Relaxed structures: P42/mnm IrO2(110) on Pm-3m BaZrO3(100)

4 cells of IrO2(110) on 5 of BaZrO3(100), with [1-1-2] along [012]; the film is strained by +5.0% and +4.9% in the plane and −2.0% along its normal. The learned potential PET-MAD placed the film on the substrate, for up to three pairs of terminations. DFT then relaxed up to 6 Å on each side of the interface, with the rest of the substrate held and the rest of the film rigid, and the same atoms of each slab alone.

The interface (25 Ba, 32 Ir, 139 O and 25 Zr atoms), relaxed in r2SCAN+rVV10:
221
Lattice="4.1947 8.3894 0 -8.3894 4.1947 0 0 0 46.08" pbc="T T F"
O -2.106 2.092 7.027
O -6.301 6.287 7.027
O -2.106 6.287 7.027
O 2.089 6.287 7.027
O -2.106 10.481 7.027
Ba -8.383 4.197 7.177
Ba -4.188 4.197 7.177
Ba 0.007 4.197 7.177
Ba -4.188 8.392 7.177
Ba 0.007 8.392 7.177
Zr -2.097 2.097 9.069
O -0.001 2.091 9.095
O -6.294 4.192 9.095
O -2.1 4.192 9.095
O 2.095 4.192 9.095
Zr -6.291 6.291 9.069
O -4.196 6.285 9.095
Zr -2.097 6.291 9.069
O -0.001 6.285 9.095
Zr 2.098 6.291 9.069
O -2.1 8.387 9.095
O 2.095 8.387 9.095
O -4.196 10.48 9.095
Zr -2.097 10.486 9.069
O -0.001 10.48 9.095
Ba 0 -0.001 11.242
O -2.098 2.096 11.22
Ba -4.195 4.194 11.242
Ba 0 4.194 11.242
O -6.293 6.29 11.22
O -2.098 6.29 11.22
O 2.097 6.29 11.22
Ba -4.194 8.389 11.242
Ba 0 8.389 11.242
O -2.098 10.485 11.22
O -4.195 2.097 13.309
Zr -2.097 2.097 13.309
O 0 2.097 13.309
O -6.292 4.195 13.309
O -2.097 4.195 13.309
O 2.097 4.195 13.309
Zr -6.292 6.292 13.309
O -4.195 6.292 13.309
Zr -2.097 6.292 13.309
O 0 6.292 13.309
Zr 2.097 6.292 13.309
O -2.097 8.389 13.309
O 2.097 8.389 13.309
O -4.195 10.487 13.309
Zr -2.097 10.487 13.309
Ba 0 0 15.406
O -2.097 2.097 15.406
Ba -4.195 4.195 15.406
Ba 0 4.195 15.406
O -6.292 6.292 15.406
O -2.097 6.292 15.406
O 2.097 6.292 15.406
Ba -4.195 8.389 15.406
Ba 0 8.389 15.406
O -2.097 10.487 15.406
O -4.195 2.097 17.504
Zr -2.097 2.097 17.504
O 0 2.097 17.504
O -6.292 4.195 17.504
O -2.097 4.195 17.504
O 2.097 4.195 17.504
Zr -6.292 6.292 17.504
O -4.195 6.292 17.504
Zr -2.097 6.292 17.504
O 0 6.292 17.504
Zr 2.097 6.292 17.504
O -2.097 8.389 17.504
O 2.097 8.389 17.504
O -4.195 10.487 17.504
Zr -2.097 10.487 17.504
Ba 0 0 19.601
O -2.097 2.097 19.601
Ba -4.195 4.195 19.601
Ba 0 4.195 19.601
O -6.292 6.292 19.601
O -2.097 6.292 19.601
O 2.097 6.292 19.601
Ba -4.195 8.389 19.601
Ba 0 8.389 19.601
O -2.097 10.487 19.601
O -6.292 4.195 21.639
O -4.172 6.318 21.567
O -4.215 10.46 21.562
O -4.205 2.118 21.719
Zr -2.099 2.098 21.68
O 0.009 2.079 21.721
O -2.081 4.188 21.66
O 2.054 4.215 21.732
Zr -6.278 6.289 21.676
Zr -2.121 6.284 21.716
Zr 2.122 6.299 21.717
O -2.052 8.369 21.733
O 2.082 8.396 21.658
Zr -2.113 10.492 21.676
O 0.001 6.292 21.761
Ba -0.033 4.233 23.711
O -5.971 6.245 23.706
Ba 0.025 8.361 23.706
O -2.418 10.532 23.709
Ba -0.004 0.009 23.75
O -2.103 2.093 23.798
Ba -4.201 4.189 23.759
Ba -4.189 8.383 23.766
O -2.29 6.103 23.938
O 2.31 6.478 23.934
O -0.008 2.211 25.429
O -6.305 4.195 25.442
O 0.02 6.295 25.411
O -6.236 8.341 25.426
O -2.129 8.439 25.425
O -0.007 10.381 25.433
Zr -6.429 6.282 25.717
Zr -2.007 10.505 25.73
Zr -2.123 2.093 25.835
Zr 1.964 6.011 26.014
Zr -1.93 6.579 26.017
O -3.995 6.576 26.542
O -4.334 10.214 26.521
O -2.344 3.974 26.552
O 2.385 8.613 26.55
O 0.694 4.815 27.492
O -0.637 7.785 27.484
O -6.774 5.745 27.623
O -1.551 11.048 27.62
O -3.261 1.683 28.482
O -0.872 2.528 28.501
Ir -2.59 3.721 28.54
O -1.944 5.68 28.455
Ir -3.714 6.816 28.533
O 2.005 6.919 28.456
Ir 2.652 8.878 28.537
Ir -4.616 9.978 28.531
O -5.349 8.026 28.574
O -2.984 8.765 28.572
O -4.004 11.944 28.645
Ir 1.088 3.193 28.666
O -4.325 4.849 28.652
Ir 0.029 6.303 28.652
Ir -1.029 9.404 28.661
Ir -6.261 4.2 28.75
O 0.555 4.743 29.811
O -0.493 7.861 29.813
O -6.809 5.795 29.856
O -1.517 10.996 29.853
O -2.61 3.667 30.504
O -3.618 6.839 30.516
O 2.672 8.931 30.502
O -4.713 9.953 30.514
Ir -2.066 2.104 31.689
O -0.11 2.76 31.723
O -7.456 3.801 31.732
O -5.068 4.602 31.733
Ir 0.555 4.725 31.725
Ir -3.105 5.253 31.693
Ir -6.79 5.776 31.745
O -1.149 5.903 31.715
O 1.21 6.698 31.717
Ir 3.166 7.345 31.692
O -6.123 7.739 31.732
Ir -0.495 7.877 31.726
Ir -4.165 8.396 31.7
O -2.208 9.054 31.73
O 0.173 9.84 31.722
Ir -1.539 11.017 31.744
O -2.591 3.677 32.875
O -3.64 6.823 32.875
O 2.652 8.92 32.875
O -4.688 9.969 32.875
O 0.553 4.727 33.652
O -6.788 5.776 33.652
O -0.496 7.873 33.652
O -1.545 11.019 33.652
O -3.263 1.708 34.83
O -0.876 2.504 34.828
Ir 1.077 3.153 34.823
Ir -2.594 3.68 34.826
Ir -6.263 4.201 34.823
O -4.312 4.854 34.83
O -1.924 5.65 34.828
Ir 0.028 6.299 34.823
Ir -3.643 6.826 34.826
O 1.98 6.951 34.83
O -5.361 8 34.83
O -2.973 8.796 34.828
Ir 2.649 8.924 34.826
Ir -1.02 9.445 34.823
Ir -4.691 9.972 34.826
O -4.022 11.942 34.828
O 0.548 4.724 35.978
O -6.793 5.773 35.978
O -0.501 7.87 35.978
O -1.549 11.016 35.978
O -2.595 3.683 36.755
O -3.643 6.83 36.755
O 2.649 8.927 36.755
O -4.692 9.976 36.755
Ir 0.551 4.734 37.877
Ir -6.789 5.783 37.877
Ir -0.497 7.881 37.877
Ir -1.546 11.027 37.877
Ir -2.067 2.111 37.971
O -0.109 2.763 38.006
O -7.449 3.812 38.006
O -5.078 4.603 38.009
Ir -3.116 5.257 37.971
O -1.157 5.909 38.006
O 1.214 6.7 38.009
Ir 3.176 7.355 37.971
O -6.127 7.748 38.009
Ir -4.165 8.403 37.971
O -2.206 9.055 38.006
O 0.165 9.846 38.009
O -2.591 3.684 39.06
O -3.64 6.83 39.06
O 2.652 8.928 39.06
O -4.689 9.976 39.06

The strained slab of P42/mnm IrO2(110) alone (32 Ir and 64 O atoms), relaxed in r2SCAN+rVV10:
96
Lattice="4.1947 8.3894 0 -8.3894 4.1947 0 0 0 25.6" pbc="T T F"
O 0.559 4.728 7.013
O -6.781 5.777 7.013
O -0.489 7.874 7.013
O -1.538 11.02 7.013
O -3.25 1.711 8.114
O -0.875 2.503 8.116
Ir 1.084 3.155 8.131
Ir -6.257 4.204 8.131
O -4.299 4.857 8.115
O -1.924 5.648 8.115
Ir 0.035 6.301 8.131
O 1.994 6.955 8.115
O -5.347 8.003 8.115
O -2.973 8.794 8.115
Ir -1.014 9.447 8.131
O -4.021 11.941 8.115
Ir -2.587 3.68 8.209
Ir -3.635 6.826 8.209
Ir 2.657 8.923 8.209
Ir -4.684 9.972 8.209
O 0.559 4.728 9.316
O -6.782 5.777 9.316
O -0.49 7.874 9.316
O -1.539 11.02 9.316
O -2.589 3.677 10.103
O -3.637 6.823 10.103
O 2.655 8.921 10.103
O -4.686 9.97 10.103
O -0.104 2.759 11.244
O -7.444 3.807 11.244
O -5.072 4.598 11.245
Ir 0.558 4.727 11.244
Ir -6.783 5.776 11.244
O -1.153 5.904 11.244
O 1.221 6.696 11.245
O -6.12 7.744 11.245
Ir -0.491 7.873 11.244
O -2.201 9.051 11.244
O 0.172 9.841 11.246
Ir -1.539 11.02 11.244
Ir -2.063 2.104 11.255
Ir -3.111 5.25 11.255
Ir 3.181 7.348 11.255
Ir -4.16 8.396 11.254
O -2.587 3.677 12.411
O -3.636 6.823 12.411
O 2.657 8.921 12.411
O -4.684 9.969 12.411
O 0.557 4.728 13.188
O -6.784 5.776 13.188
O -0.492 7.874 13.188
O -1.541 11.02 13.188
O -3.259 1.708 14.366
O -0.872 2.504 14.364
Ir 1.081 3.153 14.359
Ir -2.59 3.68 14.362
Ir -6.259 4.202 14.359
O -4.308 4.854 14.366
O -1.92 5.65 14.364
Ir 0.033 6.299 14.359
Ir -3.639 6.827 14.362
O 1.984 6.952 14.366
O -5.357 8 14.366
O -2.969 8.796 14.364
Ir 2.654 8.924 14.362
Ir -1.016 9.445 14.359
Ir -4.687 9.973 14.362
O -4.018 11.942 14.364
O 0.552 4.724 15.514
O -6.789 5.773 15.514
O -0.497 7.87 15.514
O -1.545 11.016 15.514
O -2.59 3.684 16.292
O -3.639 6.83 16.292
O 2.653 8.927 16.292
O -4.688 9.976 16.292
Ir 0.556 4.735 17.413
Ir -6.785 5.784 17.413
Ir -0.493 7.881 17.413
Ir -1.542 11.027 17.413
Ir -2.063 2.111 17.507
O -0.104 2.763 17.543
O -7.445 3.812 17.543
O -5.074 4.603 17.545
Ir -3.112 5.257 17.507
O -1.153 5.909 17.543
O 1.218 6.7 17.545
Ir 3.18 7.355 17.507
O -6.123 7.749 17.545
Ir -4.161 8.403 17.507
O -2.202 9.056 17.543
O 0.169 9.846 17.545
O -2.587 3.684 18.596
O -3.636 6.831 18.596
O 2.656 8.928 18.596
O -4.685 9.977 18.596

The interface (25 Ba, 32 Ir, 139 O and 25 Zr atoms), relaxed in r2SCAN+rVV10:
221
Lattice="4.1947 8.3894 0 -8.3894 4.1947 0 0 0 46.08" pbc="T T F"
O 0.002 2.095 6.839
O -6.289 4.192 6.84
O -2.094 4.192 6.84
O -4.192 6.289 6.839
O 0.002 6.289 6.839
O -6.289 8.387 6.84
O -2.094 8.387 6.84
O 2.101 8.387 6.84
O -4.192 10.484 6.839
O 0.002 10.484 6.839
Zr -2.099 2.093 6.867
Zr -6.294 6.288 6.867
Zr -2.099 6.288 6.867
Zr 2.096 6.288 6.867
Zr -2.099 10.483 6.867
O -2.095 2.096 8.849
Ba -4.197 4.192 8.774
Ba -0.002 4.192 8.774
O -6.29 6.29 8.849
O -2.095 6.29 8.849
O 2.1 6.291 8.849
Ba -4.197 8.387 8.774
Ba -0.002 8.387 8.774
Ba 4.193 8.387 8.774
O -2.095 10.485 8.849
Zr -2.1 2.096 10.969
O 0.001 2.095 10.96
O -6.289 4.194 10.961
O -2.094 4.194 10.961
Zr -6.294 6.291 10.969
O -4.193 6.289 10.96
Zr -2.1 6.291 10.969
O 0.001 6.289 10.96
Zr 2.095 6.291 10.969
O -6.289 8.388 10.961
O -2.094 8.388 10.961
O 2.1 8.388 10.961
O -4.193 10.484 10.96
Zr -2.1 10.486 10.969
O 0.001 10.484 10.96
Ba 0 0 13.044
O -2.097 2.097 13.044
Ba -4.195 4.195 13.044
Ba 0 4.195 13.044
O -6.292 6.292 13.044
O -2.097 6.292 13.044
O 2.097 6.292 13.044
Ba -4.195 8.389 13.044
Ba 0 8.389 13.044
O -2.097 10.487 13.044
O -4.195 2.097 15.142
Zr -2.097 2.097 15.142
O 0 2.097 15.142
O -6.292 4.195 15.142
O -2.097 4.195 15.142
O 2.097 4.195 15.142
Zr -6.292 6.292 15.142
O -4.195 6.292 15.142
Zr -2.097 6.292 15.142
O 0 6.292 15.142
Zr 2.097 6.292 15.142
O -2.097 8.389 15.142
O 2.097 8.389 15.142
O -4.195 10.487 15.142
Zr -2.097 10.487 15.142
Ba 0 0 17.239
O -2.097 2.097 17.239
Ba -4.195 4.195 17.239
Ba 0 4.195 17.239
O -6.292 6.292 17.239
O -2.097 6.292 17.239
O 2.097 6.292 17.239
Ba -4.195 8.389 17.239
Ba 0 8.389 17.239
O -2.097 10.487 17.239
O -4.195 2.097 19.336
Zr -2.097 2.097 19.336
O 0 2.097 19.336
O -6.292 4.195 19.336
O -2.097 4.195 19.336
O 2.097 4.195 19.336
Zr -6.292 6.292 19.336
O -4.195 6.292 19.336
Zr -2.097 6.292 19.336
O 0 6.292 19.336
Zr 2.097 6.292 19.336
O -2.097 8.389 19.336
O 2.097 8.389 19.336
O -4.195 10.487 19.336
Zr -2.097 10.487 19.336
O -2.102 2.104 21.396
Ba -4.061 4.219 21.442
O 2.224 6.228 21.412
O -2.224 6.349 21.415
Ba -4.194 8.391 21.429
Ba 4.059 8.369 21.443
Ba -0.046 4.24 21.459
O -6.215 6.244 21.475
Ba 0.043 8.342 21.459
O -2.158 10.541 21.477
O -0.001 6.29 23.21
Zr -6.304 6.264 23.438
O 2.067 8.371 23.427
Zr -2.088 10.521 23.441
O 0.045 2.076 23.545
O -2.07 4.214 23.458
O -4.239 2.123 23.588
Zr -2.101 2.097 23.574
Zr 2.034 6.268 23.645
Zr -2.038 6.319 23.651
O -6.271 8.3 23.696
O -2.12 8.482 23.682
O -6.294 4.198 23.84
O -4.235 6.284 23.776
O -4.154 10.498 23.765
O -2.056 2.071 25.505
O -1.739 6.25 25.561
O 1.756 6.371 25.556
Ba -4.188 8.393 25.626
Ba -0.315 4.079 25.802
Ba -4.219 4.319 25.806
Ba 0.298 8.509 25.802
Ba -4.218 12.479 25.787
O -6.731 5.911 26.737
O -1.666 10.838 26.734
O -2.524 3.714 27.639
O 2.497 8.834 27.646
O -3.719 6.783 27.653
O -4.696 9.961 27.657
O -7.506 3.806 28.649
O -5.099 4.551 28.65
Ir -6.812 5.779 28.65
Ir -1.597 10.968 28.648
O -0.134 2.734 28.701
O -6.156 7.754 28.744
O -2.252 8.992 28.739
O 0.112 9.816 28.702
Ir -2.108 2.08 28.782
Ir -3.125 5.237 28.812
O -1.197 5.894 28.781
O 1.177 6.654 28.783
Ir 3.105 7.314 28.813
Ir -4.205 8.373 28.822
Ir 0.551 4.725 28.863
Ir -0.571 7.823 28.862
O -2.604 3.657 29.956
O -3.689 6.799 29.975
O 2.586 8.895 29.958
O -4.718 9.946 29.975
O -6.832 5.733 30.653
O -1.578 11.014 30.653
O 0.419 4.654 30.753
O -0.438 7.899 30.752
Ir -6.3 4.179 31.843
O -3.292 1.702 31.875
O -0.92 2.461 31.876
Ir 1.042 3.097 31.866
Ir -2.626 3.656 31.877
O -4.336 4.833 31.872
O -1.968 5.633 31.878
Ir -0.009 6.276 31.894
Ir -3.676 6.804 31.885
O 1.95 6.919 31.878
O -5.392 7.972 31.872
O -3.015 8.775 31.873
Ir 2.608 8.897 31.877
Ir -1.059 9.455 31.865
Ir -4.731 9.944 31.885
O -4.07 11.914 31.873
O 0.517 4.703 33.034
O -6.824 5.752 33.034
O -0.532 7.849 33.034
O -1.581 10.995 33.034
O -2.632 3.656 33.812
O -3.68 6.802 33.812
O 2.612 8.9 33.812
O -4.729 9.948 33.812
Ir -2.107 2.082 34.982
O -0.156 2.734 34.989
O -7.496 3.783 34.989
O -5.109 4.579 34.987
Ir 0.514 4.707 34.985
Ir -3.156 5.228 34.982
Ir -6.827 5.755 34.985
O -1.204 5.88 34.989
O 1.183 6.676 34.987
Ir 3.136 7.325 34.982
O -6.157 7.725 34.987
Ir -0.535 7.853 34.985
Ir -4.205 8.374 34.982
O -2.253 9.026 34.989
O 0.135 9.822 34.987
Ir -1.584 10.999 34.985
O -2.636 3.653 36.137
O -3.685 6.799 36.137
O 2.607 8.896 36.137
O -4.734 9.945 36.137
O 0.513 4.71 36.915
O -6.828 5.758 36.915
O -0.536 7.856 36.915
O -1.584 11.002 36.915
Ir -2.633 3.663 38.036
Ir -3.682 6.809 38.036
Ir 2.61 8.907 38.036
Ir -4.73 9.956 38.036
Ir 1.04 3.138 38.13
Ir -6.301 4.186 38.13
Ir -0.008 6.284 38.13
Ir -1.057 9.43 38.13
O -3.293 1.692 38.166
O -0.922 2.483 38.169
O -4.342 4.838 38.166
O -1.971 5.629 38.169
O 1.951 6.935 38.166
O -5.39 7.984 38.166
O -3.019 8.775 38.169
O -4.068 11.921 38.169
O 0.516 4.711 39.22
O -6.825 5.759 39.22
O -0.532 7.857 39.22
O -1.581 11.003 39.22
